Relaxed surfaces of Rb2AlAs2Li (Pmma)

Miller indices refer to the conventional cell with roughly a = 10.5 Å, b = 4.2 Å, c = 7.5 Å. A slab's termination, or an adsorbate's site, needn't be the most stable one. Unless it was free, the lattice is the bulk crystal's, which may come from another functional.

A (011) slab (6 Al, 12 As, 6 Li and 12 Rb atoms), relaxed in r2SCAN+rVV10 with the first 12 atoms held:
36
Lattice="8.5312 0 0 0 10.6152 0 0 0 27.9445" pbc="T T F"
As 2.228 2.654 12.735
Al 2.169 7.961 12.702
As 6.545 2.654 12.764
Li 6.6 7.961 12.795
Rb 0.161 0 13.972
Rb 4.426 0 13.972
Rb 0.161 5.308 13.972
Rb 4.426 5.308 13.972
Li 2.253 2.654 15.15
Al 6.684 2.654 15.243
As 2.308 7.961 15.181
As 6.625 7.961 15.21
As 4.304 2.654 9.012
As 0.182 2.654 9.295
Rb 2.246 5.891 9.395
Rb 2.246 10.032 9.395
Rb 6.424 0.331 9.811
Rb 6.424 4.977 9.811
Al 2.362 2.654 10.183
Li 6.448 7.961 10.425
As 0.159 7.961 11.364
Li 4.483 2.654 11.533
As 4.285 7.961 11.488
Al 0.1 2.654 11.653
Al 0.222 7.961 16.291
Li 4.37 7.961 16.412
As 4.568 2.654 16.456
As 0.163 2.654 16.581
Li 2.404 2.654 17.519
Al 6.491 7.961 17.762
Rb 2.429 5.638 18.133
Rb 2.429 10.284 18.133
Rb 6.606 0.584 18.55
Rb 6.606 4.724 18.55
As 0.139 7.961 18.649
As 4.549 7.961 18.932

A (111) slab (6 Al, 12 As, 6 Li and 12 Rb atoms), relaxed in r2SCAN+rVV10 with the first 16 atoms held:
36
Lattice="8.5312 0 0 2.0524 11.2241 0 0 0 25.9944" pbc="T T F"
Li 6.6 5.543 11.147
Al 2.169 5.573 11.059
Rb 4.426 2.65 11.399
Rb 8.692 2.65 11.399
Li 4.306 10.982 11.65
Al 8.737 10.952 11.738
As 2.228 10.582 12.815
As 6.545 10.573 12.842
Rb 4.426 7.67 13.123
Rb 8.692 7.67 13.123
As 2.308 4.768 13.404
As 6.625 4.758 13.431
Al 8.648 4.388 14.508
Li 4.547 4.358 14.596
Rb 2.374 1.466 14.847
Rb 6.64 1.466 14.847
Rb 2.199 4.21 7.748
Rb 6.502 4.265 7.978
Li 4.414 0.718 8.191
Al 8.589 1.024 8.241
As 2.197 0.701 9.086
Rb 2.275 8.771 9.3
As 6.534 0.556 9.377
Rb 6.447 8.682 9.546
As 8.697 5.983 9.859
As 4.285 5.891 9.966
Al 6.622 9.718 15.243
Li 2.239 9.807 15.215
Li 2.347 5.049 15.949
Al 6.547 4.867 16.069
As 4.5 9.487 16.206
As 8.632 9.252 16.318
As 8.677 4.119 16.851
As 4.505 4.909 17.105
Rb 2.374 7.559 18.053
Rb 6.453 7.664 18.328

A (101) slab (4 Al, 8 As, 4 Li and 8 Rb atoms), relaxed in r2SCAN+rVV10 with the first 6 atoms held:
24
Lattice="4.1844 0 0 0 12.9597 0 0 0 28.9677" pbc="T T F"
As 0 4.909 13.94
Li 2.092 11.459 14.04
Rb 2.092 2.05 14.484
Rb 0 8.53 14.484
Li 2.092 5.601 14.928
As 0 12.151 15.028
Rb 0 4.41 8.417
Li 2.092 8.724 8.578
As 0 7.654 8.976
Al 0 9.266 10.662
As 2.092 2.886 10.823
Rb 0 12.908 11.324
Rb 2.092 6.473 11.488
As 2.092 10.093 11.744
Al 0 3.628 11.982
Al 0 0.587 16.956
As 2.092 7.077 17.123
Rb 0 4.119 17.342
Rb 2.092 10.783 17.761
As 2.092 1.433 18.009
Al 0 7.67 18.311
As 0 8.414 20.521
Rb 2.092 5.775 20.693
Li 2.092 9.341 21.097

A (110) slab (6 Al, 12 As, 6 Li and 12 Rb atoms), relaxed in r2SCAN+rVV10 with the first 14 atoms held:
36
Lattice="7.4345 0 0 0 11.4102 0 0 0 27.5786" pbc="T T F"
Rb 3.717 2.636 11.843
Rb 0 8.341 11.843
Li 1.316 5.105 12.816
As 6.181 5.105 12.816
Al 2.591 10.81 12.816
As 4.911 10.81 12.816
Rb 0 1.869 13.789
Rb 3.717 7.574 13.789
As 2.523 4.338 14.763
Al 4.844 4.338 14.763
As 1.253 10.043 14.763
Li 6.118 10.043 14.763
Rb 3.717 1.102 15.736
Rb 0 6.807 15.736
Rb 3.817 3.608 7.764
Rb 3.941 8.531 8.141
As 5.184 0.512 8.64
As 6.054 5.997 8.633
Li 0.905 6.333 9.187
Rb 0.105 3.047 9.662
Al 3.923 11.263 10.421
Li 6.558 11.248 10.568
Al 4.961 5.726 10.692
As 1.563 0.055 10.823
As 2.593 5.771 10.764
As 4.841 9.016 16.726
As 5.773 3.716 16.839
Al 2.512 9.542 16.88
Li 0.813 3.747 17.142
Al 3.471 4.427 17.151
Li 6.791 10.179 17.632
As 1.341 9.729 18.919
As 2.21 4.516 19.069
Rb 7.067 6.655 19.25
Rb 3.044 1.198 19.682
Rb 3.66 7.589 19.66

A (100) slab (4 Al, 8 As, 4 Li and 8 Rb atoms), relaxed in r2SCAN+rVV10:
24
Lattice="7.4345 0 0 0 8.3688 0 0 0 26.5152" pbc="T T F"
Rb 0.071 0.316 8.02
Rb 4.101 5.902 8.011
As 5.036 0.005 10.183
As 1.379 6.289 10.267
Al 2.716 0.042 10.368
Li 6.143 2.214 10.388
Al 2.615 4.12 10.506
Li 6.288 6.225 10.47
As 1.309 2.061 10.643
As 4.918 4.231 10.884
Rb 7.393 8.332 13.146
Rb 3.638 6.291 13.234
Rb 3.796 2.106 13.281
Rb 0.042 4.148 13.369
As 2.517 0.047 15.632
As 6.126 6.245 15.872
Li 1.146 2.04 16.045
Al 4.82 8.305 16.009
Al 4.718 4.226 16.147
Li 1.292 6.398 16.127
As 6.056 2.104 16.248
As 2.398 4.189 16.333
Rb 3.333 1.718 18.504
Rb 7.363 4.501 18.496

A (201) slab (12 Al, 24 As, 12 Li and 24 Rb atoms), relaxed in r2SCAN+rVV10:
72
Lattice="8.3688 0 0 0 18.2694 0 0 0 28.8592" pbc="T T F"
Rb 2.092 11.818 7.565
Rb 2.092 2.763 7.681
As 2.092 17.701 8.606
As 6.277 17.598 8.693
Li 2.092 8.841 8.827
Li 6.277 10.667 8.95
Al 4.243 0.556 9.252
Al 8.31 0.556 9.252
As 4.252 9.473 9.347
As 8.301 9.473 9.347
Rb 4.188 15.22 9.854
Rb 8.365 15.22 9.854
Rb 4.31 5.979 10.143
Rb 8.244 5.979 10.143
As 0.017 2.563 10.529
As 4.168 2.563 10.529
Al 0.064 11.47 10.568
Al 4.121 11.47 10.568
As 6.277 12.552 11.228
Li 6.277 3.433 11.341
As 2.092 12.656 11.3
Li 2.092 3.484 11.391
Rb 2.092 0.004 12.107
Rb 6.277 0.024 12.161
Rb 6.277 9.077 12.279
Rb 2.092 9.117 12.362
Li 6.277 14.716 12.816
Li 2.092 14.756 12.873
As 6.277 5.541 13.047
As 2.092 5.584 12.988
As 4.192 15.641 13.689
As 8.361 15.641 13.689
Al 0 6.653 13.834
Al 4.185 6.653 13.834
Rb 0 2.967 14.43
Rb 4.184 2.967 14.43
Rb 0 12.101 14.43
Rb 4.184 12.101 14.43
Al 0 17.55 15.025
Al 4.184 17.55 15.025
As 0.008 8.562 15.17
As 4.176 8.562 15.17
As 2.092 0.392 15.812
As 6.277 0.35 15.872
Li 6.277 9.447 15.987
Li 2.092 9.487 16.043
Rb 6.277 15.086 16.497
Rb 2.092 15.126 16.581
Rb 2.092 5.91 16.698
Rb 6.277 5.93 16.752
Li 6.277 2.449 17.468
Li 2.092 2.501 17.519
As 6.277 11.547 17.56
As 2.092 11.651 17.631
As 4.201 3.371 18.33
As 8.352 3.371 18.33
Al 4.248 12.733 18.291
Al 8.305 12.733 18.291
Rb 0.125 18.224 18.717
Rb 4.059 18.224 18.717
Rb 0.004 8.983 19.006
Rb 4.181 8.983 19.006
As 0.067 14.73 19.513
As 4.117 14.73 19.513
Al 0.058 5.378 19.607
Al 4.126 5.378 19.607
Li 2.092 13.536 19.909
Li 6.277 15.362 20.032
As 2.092 6.605 20.166
As 6.277 6.502 20.254
Rb 6.277 3.171 21.178
Rb 6.277 12.385 21.294

A (010) slab (6 Al, 12 As, 6 Li and 12 Rb atoms), relaxed in r2SCAN+rVV10 with the first 18 atoms held:
36
Lattice="7.4345 0 0 0 10.6152 0 0 0 28.4532" pbc="T T F"
Rb 0 0 12.134
Al 2.591 2.654 12.134
As 4.911 2.654 12.134
Rb 0 5.308 12.134
As 2.523 7.961 12.134
Al 4.844 7.961 12.134
Rb 3.717 0 14.227
As 1.253 2.654 14.227
Li 6.118 2.654 14.227
Rb 3.717 5.308 14.227
Li 1.316 7.961 14.227
As 6.181 7.961 14.227
Rb 0 0 16.319
Al 2.591 2.654 16.319
As 4.911 2.654 16.319
Rb 0 5.308 16.319
As 2.523 7.961 16.319
Al 4.844 7.961 16.319
As 2.32 8.116 7.69
Rb 0.318 5.48 7.863
Rb 3.792 0.583 8.794
Li 0.367 8.771 8.977
Rb 4.04 4.805 9.437
Al 3.23 8.018 9.79
As 1.47 2.794 10.006
As 5.712 7.906 9.966
Li 6.618 2.523 10.516
Li 0.817 7.831 17.937
As 5.965 8.102 18.447
As 1.723 2.598 18.487
Al 4.205 2.71 18.664
Rb 3.395 10.113 19.016
Li 7.068 3.463 19.476
Rb 3.642 5.89 19.659
Rb 7.116 0.172 20.59
As 5.114 2.808 20.763

A (101) slab (6 Al, 12 As, 6 Li and 12 Rb atoms), relaxed in r2SCAN+rVV10 with the first 18 atoms held:
36
Lattice="4.1844 0 0 0 12.9597 0 0 0 35.0572" pbc="T T F"
As 0 4.909 13.94
Li 2.092 11.459 14.04
Rb 2.092 2.05 14.484
Rb 0 8.53 14.484
Li 2.092 5.601 14.928
As 0 12.151 15.028
Al 0 0.522 16.929
As 2.092 7.075 17.033
Rb 0 4.182 17.529
Rb 2.092 10.662 17.529
As 2.092 1.29 18.024
Al 0 7.842 18.128
As 0 9.174 20.029
Li 2.092 2.764 20.129
Rb 2.092 6.315 20.573
Rb 0 12.795 20.573
Li 2.092 9.866 21.018
As 0 3.456 21.118
Rb 0 4.418 8.429
Li 2.092 8.736 8.59
As 0 7.667 8.988
Al 0 9.274 10.676
As 2.092 2.882 10.822
Rb 0 12.92 11.284
Rb 2.092 6.474 11.503
As 2.092 10.105 11.755
Al 0 3.626 11.986
Al 0 4.853 23.043
As 2.092 11.326 23.223
Rb 0 8.381 23.444
Rb 2.092 2.086 23.834
As 2.092 5.696 24.097
Al 0 11.939 24.401
As 0 12.724 26.596
Rb 2.092 10.087 26.806
Li 2.092 0.693 27.175

A (111) slab (10 Al, 20 As, 10 Li and 20 Rb atoms), relaxed in r2SCAN+rVV10 with the first 22 atoms held:
60
Lattice="8.5312 0 0 2.0524 11.2241 0 0 0 33.1434" pbc="T T F"
As 8.677 5.943 13.431
As 4.36 5.952 13.404
Al 2.169 5.573 14.508
Li 6.6 5.543 14.596
Rb 4.426 2.65 14.847
Rb 8.692 2.65 14.847
Li 4.306 10.982 15.099
Al 8.737 10.952 15.187
As 2.228 10.582 16.264
As 6.545 10.573 16.291
Rb 4.426 7.67 16.572
Rb 8.692 7.67 16.572
As 2.308 4.768 16.853
As 6.625 4.758 16.88
Li 4.547 4.358 18.044
Al 8.648 4.388 17.956
Rb 2.374 1.466 18.296
Rb 6.64 1.466 18.296
Li 2.253 9.797 18.548
Al 6.684 9.767 18.636
As 4.492 9.388 19.74
As 8.707 9.397 19.712
Rb 4.596 8.851 7.877
Rb 8.825 5.115 7.975
Li 6.077 1.847 8.665
As 4 0.717 8.755
Rb 8.638 9.625 9.095
As 8.418 1.723 9.477
As 6.518 6.882 9.849
As 2.325 7.201 9.75
Al 2.08 0.883 9.993
Al 4.368 6.73 10.832
Li 8.736 6.736 11.077
Rb 2.249 4.043 11.219
Li 4.442 0.619 11.274
Rb 6.5 3.955 11.555
Al 8.397 0.889 11.723
As 2.114 0.616 12.482
As 6.374 0.513 12.908
Rb 2.263 8.8 12.916
Rb 6.472 8.76 12.924
As 8.847 3.548 20.237
Rb 2.349 6.529 20.276
Rb 6.657 6.589 20.282
As 4.605 3.466 20.443
Al 6.762 3.384 21.389
Li 2.407 3.085 21.453
Rb 0.193 0.19 21.868
Rb 4.782 0.054 21.977
Al 4.539 8.599 22.224
Li 8.712 8.625 22.187
Al 4.496 3.232 22.935
Li 8.979 3.534 22.961
As 2.453 8.355 23.321
As 6.524 8.279 23.463
As 6.719 3.078 23.762
As 2.504 2.77 24.004
Rb 8.78 6.279 24.801
Rb 4.43 6.04 24.914
Rb 4.503 10.626 25.256
